Relaxed structures from a DFT study of the fcc Cu(111) / hcp Ru(0001) junction

They can include metastable forms and reference structures, such as a clean host or a free molecule. Learned potentials proposed many of the starting structures, and made any amorphous part.

The stack (Cu20Ru20), relaxed in r2SCAN under constraints:
40
Lattice="5.2326 0 0 -2.6163 4.5316 0 0 0 32" pbc="T T F"
Cu 0 1.511 6.5
Cu 2.616 1.511 6.5
Cu -1.308 3.776 6.5
Cu 1.308 3.776 6.5
Cu 1.308 0.755 8.512
Cu 3.924 0.755 8.512
Cu 0 3.021 8.512
Cu 2.616 3.021 8.512
Cu 1.308 2.262 10.52
Cu 3.925 2.262 10.52
Cu 0 4.528 10.52
Cu 2.616 4.528 10.52
Cu 0 1.508 12.535
Cu 2.617 1.508 12.535
Cu -1.308 3.774 12.535
Cu 1.308 3.774 12.535
Cu 1.309 0.758 14.551
Cu 3.925 0.758 14.551
Cu 0.001 3.023 14.551
Cu 2.617 3.024 14.551
Ru 0.001 0.007 16.732
Ru 2.617 0.007 16.732
Ru -1.307 2.273 16.732
Ru 1.309 2.273 16.732
Ru 1.309 0.761 18.851
Ru 3.926 0.761 18.851
Ru 0.001 3.027 18.851
Ru 2.618 3.027 18.851
Ru 0.001 0.007 21.03
Ru 2.617 0.007 21.03
Ru -1.307 2.273 21.03
Ru 1.309 2.273 21.03
Ru 1.309 0.756 23.198
Ru 3.926 0.756 23.198
Ru 0.001 3.021 23.198
Ru 2.617 3.021 23.198
Ru 0.001 0 25.367
Ru 2.617 0 25.367
Ru -1.307 2.266 25.367
Ru 1.309 2.266 25.367

The stack (Cu20Ru20), relaxed in r2SCAN under constraints:
40
Lattice="5.2326 0 0 -2.6163 4.5316 0 0 0 32" pbc="T T F"
Cu 0 1.511 6.5
Cu 2.616 1.511 6.5
Cu -1.308 3.776 6.5
Cu 1.308 3.776 6.5
Cu 1.308 0.755 8.512
Cu 3.924 0.755 8.512
Cu 0 3.021 8.512
Cu 2.616 3.021 8.512
Cu 1.308 2.26 10.52
Cu 3.924 2.26 10.52
Cu 0 4.525 10.52
Cu 2.616 4.525 10.52
Cu 0 1.503 12.533
Cu 2.616 1.503 12.533
Cu -1.308 3.769 12.533
Cu 1.308 3.769 12.533
Cu 1.308 0.75 14.556
Cu 3.925 0.75 14.556
Cu 0 3.016 14.556
Cu 2.616 3.016 14.556
Ru 0 1.498 16.742
Ru 2.617 1.498 16.742
Ru -1.308 3.763 16.742
Ru 1.308 3.763 16.742
Ru 1.309 0.744 18.859
Ru 3.925 0.744 18.859
Ru 0 3.01 18.859
Ru 2.617 3.01 18.859
Ru 0 1.497 21.039
Ru 2.617 1.497 21.039
Ru -1.308 3.763 21.039
Ru 1.308 3.763 21.039
Ru 1.308 0.749 23.207
Ru 3.925 0.749 23.207
Ru 0 3.014 23.207
Ru 2.617 3.014 23.207
Ru 0 1.504 25.375
Ru 2.617 1.504 25.375
Ru -1.308 3.77 25.375
Ru 1.308 3.77 25.375

The stack (Cu20Ru20), relaxed in r2SCAN under constraints:
40
Lattice="5.2326 0 0 -2.6163 4.5316 0 0 0 32" pbc="T T F"
Cu 0 1.511 6.5
Cu 2.616 1.511 6.5
Cu -1.308 3.776 6.5
Cu 1.308 3.776 6.5
Cu 1.308 0.755 8.512
Cu 3.924 0.755 8.512
Cu 0 3.021 8.512
Cu 2.616 3.021 8.512
Cu 1.308 2.26 10.519
Cu 3.924 2.26 10.519
Cu 0 4.526 10.519
Cu 2.616 4.526 10.519
Cu 0 1.505 12.539
Cu 2.616 1.505 12.539
Cu -1.308 3.771 12.539
Cu 1.308 3.771 12.539
Cu 1.308 2.256 14.561
Cu 3.925 2.256 14.561
Cu 0 4.522 14.561
Cu 2.617 4.522 14.561
Ru 1.309 0.741 16.74
Ru 3.925 0.741 16.74
Ru 0 3.007 16.74
Ru 2.617 3.007 16.74
Ru 1.309 2.253 18.86
Ru 3.925 2.253 18.86
Ru 0 4.519 18.86
Ru 2.617 4.519 18.86
Ru 1.309 0.741 21.039
Ru 3.925 0.741 21.039
Ru 0 3.007 21.039
Ru 2.617 3.007 21.039
Ru 1.309 2.258 23.207
Ru 3.925 2.258 23.207
Ru 0 4.524 23.207
Ru 2.617 4.524 23.207
Ru 1.309 0.748 25.376
Ru 3.925 0.748 25.376
Ru 0 3.014 25.376
Ru 2.617 3.014 25.376

The stack (Cu20Ru20), relaxed in r2SCAN under constraints:
40
Lattice="5.2326 0 0 -2.6163 4.5316 0 0 0 32" pbc="T T F"
Cu 0 1.511 6.5
Cu 2.616 1.511 6.5
Cu -1.308 3.776 6.5
Cu 1.308 3.776 6.5
Cu 1.308 0.755 8.512
Cu 3.924 0.755 8.512
Cu 0 3.021 8.512
Cu 2.616 3.021 8.512
Cu 1.308 2.262 10.519
Cu 3.924 2.262 10.519
Cu 0 4.528 10.519
Cu 2.616 4.528 10.519
Cu 0 1.509 12.538
Cu 2.616 1.509 12.538
Cu -1.308 3.774 12.538
Cu 1.308 3.775 12.538
Cu 1.308 2.262 14.566
Cu 3.925 2.262 14.566
Cu 0 4.528 14.566
Cu 2.617 4.528 14.566
Ru 0 1.513 16.75
Ru 2.617 1.513 16.75
Ru -1.308 3.778 16.75
Ru 1.309 3.778 16.75
Ru 0.001 0 18.868
Ru 2.617 0 18.868
Ru -1.307 2.266 18.868
Ru 1.309 2.266 18.868
Ru 0.001 1.513 21.048
Ru 2.617 1.513 21.048
Ru -1.308 3.779 21.048
Ru 1.309 3.779 21.048
Ru 1.309 2.261 23.216
Ru 3.925 2.261 23.216
Ru 0.001 4.527 23.216
Ru 2.617 4.527 23.216
Ru 0.001 1.506 25.385
Ru 2.617 1.506 25.385
Ru -1.308 3.772 25.385
Ru 1.309 3.772 25.385

The stack (Cu20Ru20), relaxed in r2SCAN under constraints:
40
Lattice="5.2326 0 0 -2.6163 4.5316 0 0 0 32" pbc="T T F"
Cu 0 1.511 6.5
Cu 2.616 1.511 6.5
Cu -1.308 3.776 6.5
Cu 1.308 3.776 6.5
Cu 1.308 0.755 8.512
Cu 3.924 0.755 8.512
Cu 0 3.021 8.512
Cu 2.616 3.021 8.512
Cu 1.308 2.26 10.518
Cu 3.924 2.26 10.518
Cu 0 4.526 10.518
Cu 2.616 4.526 10.518
Cu -0.001 1.502 12.533
Cu 2.616 1.502 12.533
Cu -1.309 3.768 12.533
Cu 1.307 3.768 12.533
Cu 1.307 0.745 14.548
Cu 3.923 0.745 14.548
Cu -0.001 3.011 14.548
Cu 2.615 3.011 14.548
Ru 1.307 2.256 16.74
Ru 3.924 2.256 16.74
Ru -0.001 4.522 16.74
Ru 2.615 4.522 16.74
Ru -0.001 1.5 18.867
Ru 2.615 1.5 18.867
Ru -1.309 3.766 18.867
Ru 1.307 3.766 18.867
Ru 1.307 2.254 21.035
Ru 3.923 2.254 21.035
Ru -0.001 4.52 21.035
Ru 2.615 4.52 21.035
Ru -0.001 1.504 23.207
Ru 2.615 1.504 23.207
Ru -1.31 3.77 23.207
Ru 1.307 3.77 23.207
Ru 1.307 2.259 25.376
Ru 3.923 2.259 25.376
Ru -0.001 4.525 25.376
Ru 2.615 4.525 25.376

The stack (Cu20Ru20), relaxed in r2SCAN under constraints:
40
Lattice="5.2326 0 0 -2.6163 4.5316 0 0 0 32" pbc="T T F"
Cu 0 1.511 6.5
Cu 2.616 1.511 6.5
Cu -1.308 3.776 6.5
Cu 1.308 3.776 6.5
Cu 1.308 0.755 8.512
Cu 3.924 0.755 8.512
Cu 0 3.021 8.512
Cu 2.616 3.021 8.512
Cu 1.308 2.259 10.521
Cu 3.924 2.259 10.521
Cu 0 4.525 10.521
Cu 2.616 4.525 10.521
Cu 0 1.504 12.535
Cu 2.616 1.504 12.535
Cu -1.308 3.77 12.535
Cu 1.308 3.77 12.535
Cu 1.308 0.752 14.552
Cu 3.925 0.752 14.552
Cu 0 3.018 14.552
Cu 2.617 3.018 14.552
Ru 1.309 2.263 16.727
Ru 3.925 2.263 16.727
Ru 0 4.529 16.727
Ru 2.617 4.529 16.727
Ru 1.309 0.746 18.864
Ru 3.925 0.746 18.864
Ru 0 3.012 18.864
Ru 2.617 3.012 18.864
Ru 0 1.503 21.102
Ru 2.617 1.504 21.102
Ru -1.308 3.769 21.102
Ru 1.309 3.769 21.102
Ru 1.309 0.752 23.24
Ru 3.925 0.752 23.24
Ru 0 3.018 23.24
Ru 2.617 3.018 23.24
Ru 0 1.507 25.409
Ru 2.617 1.507 25.409
Ru -1.308 3.773 25.409
Ru 1.309 3.773 25.409

One of the parted halves (Cu20), relaxed in r2SCAN with the first 8 atoms held:
20
Lattice="5.2326 0 0 -2.6163 4.5316 0 0 0 32" pbc="T T F"
Cu 0 1.511 6.5
Cu 2.616 1.511 6.5
Cu -1.308 3.776 6.5
Cu 1.308 3.776 6.5
Cu 1.308 0.755 8.512
Cu 3.924 0.755 8.512
Cu 0 3.021 8.512
Cu 2.616 3.021 8.512
Cu 0 0.003 10.523
Cu 2.616 0.002 10.523
Cu -1.309 2.268 10.522
Cu 1.309 2.269 10.523
Cu -0.001 1.515 12.534
Cu 2.615 1.515 12.534
Cu -1.308 3.781 12.534
Cu 1.308 3.782 12.535
Cu 1.308 0.767 14.518
Cu 3.924 0.766 14.52
Cu -0.001 3.032 14.518
Cu 2.616 3.032 14.519

One of the parted halves (Ru20), relaxed in r2SCAN with the first 8 atoms held:
20
Lattice="5.2326 0 0 -2.6163 4.5316 0 0 0 32" pbc="T T F"
Ru 1.309 0.756 23.198
Ru 3.926 0.756 23.198
Ru 0.001 3.021 23.198
Ru 2.617 3.021 23.198
Ru 0.001 0 25.367
Ru 2.617 0 25.367
Ru -1.307 2.266 25.367
Ru 1.309 2.266 25.367
Ru 0 0.004 16.746
Ru 2.617 0.004 16.746
Ru -1.307 2.27 16.746
Ru 1.309 2.271 16.746
Ru 1.309 0.757 18.851
Ru 3.925 0.757 18.85
Ru 0.001 3.023 18.85
Ru 2.617 3.023 18.85
Ru 0.001 0.008 21.031
Ru 2.618 0.008 21.031
Ru -1.307 2.274 21.031
Ru 1.309 2.274 21.031
